Crystal record: Mg3SbAs5 (Cc)

This crystal was built from MgP2 (Cmce; itself a constructed crystal) by replacing P by Sb, then replacing 83.3% of the Sb by As in an ordered pattern.

We optimised the atoms and lattice with plane-wave r2SCAN in VASP, keeping the symmetry. We then ran the hybrid HSE06 (VASP) on the result. For comparison we relaxed it with PBEsol (VASP).

Computing times, on virtual CPUs of a shared Intel Xeon server
Method | k-points | One run
r2SCAN (VASP) | 6×6×3 | not given
r2SCAN (GPAW) | 6×6×3 | 31 min on 8 CPUs
PBEsol (VASP) | 6×6×3 | not given
HSE06 (VASP) | 6×6×4 | not given
One run is the wall time to compute the 18-atom cell from scratch, at fixed geometry with those k-points, plus any analysis of its bands, orbitals and charges, which differs between methods. HSE06 (VASP) takes its exact exchange from every second k-point along each axis.

Spin-orbit coupling is left out of the properties listed below, though the crystal holds Sb.

Property | r2SCAN | HSE06 | PBEsol
Band gap (eV) | 0.13 | 0.31 | 0.00
Formation energy (eV/atom) | −0.338 | n/a | −0.245
Volume per atom (Å³) | 22.77 | n/a | 22.42

The r2SCAN gap is so narrow that the bands may be crossed or inverted.

At 0 K, the machine-learned potential PET-OMAD-S finds no imaginary vibration in a supercell of 72 atoms. Its r2SCAN energy of mixing from MgSb2 and MgAs2 in the Cmce structure is +16 meV/atom.

The crystal is monoclinic (Cc). Its primitive cell in extended XYZ format, in Å:
18
Lattice="4.0533 -4.3409 -0.0218 4.0533 4.3409 -0.0218 -0.0636 0 11.6461" pbc="T T T"
Mg 4.116 0.011 5.734
Mg 0.031 -0.011 11.579
Mg 3.992 1.648 9.946
Mg 3.98 -1.765 1.646
Mg 4.024 2.693 4.123
Mg 3.948 -2.576 7.469
As 3.896 2.052 1.352
As 4.071 -1.998 10.262
As 3.864 2.289 7.175
As 4.102 -2.343 4.439
As 2.19 -0.461 10.051
As 6.163 -0.383 7.491
As 1.876 0.409 4.111
As 5.898 -0.409 9.912
As 2.142 0.383 1.69
As 6.275 0.461 4.206
Sb 5.909 0.404 1.619
Sb 1.824 -0.404 7.464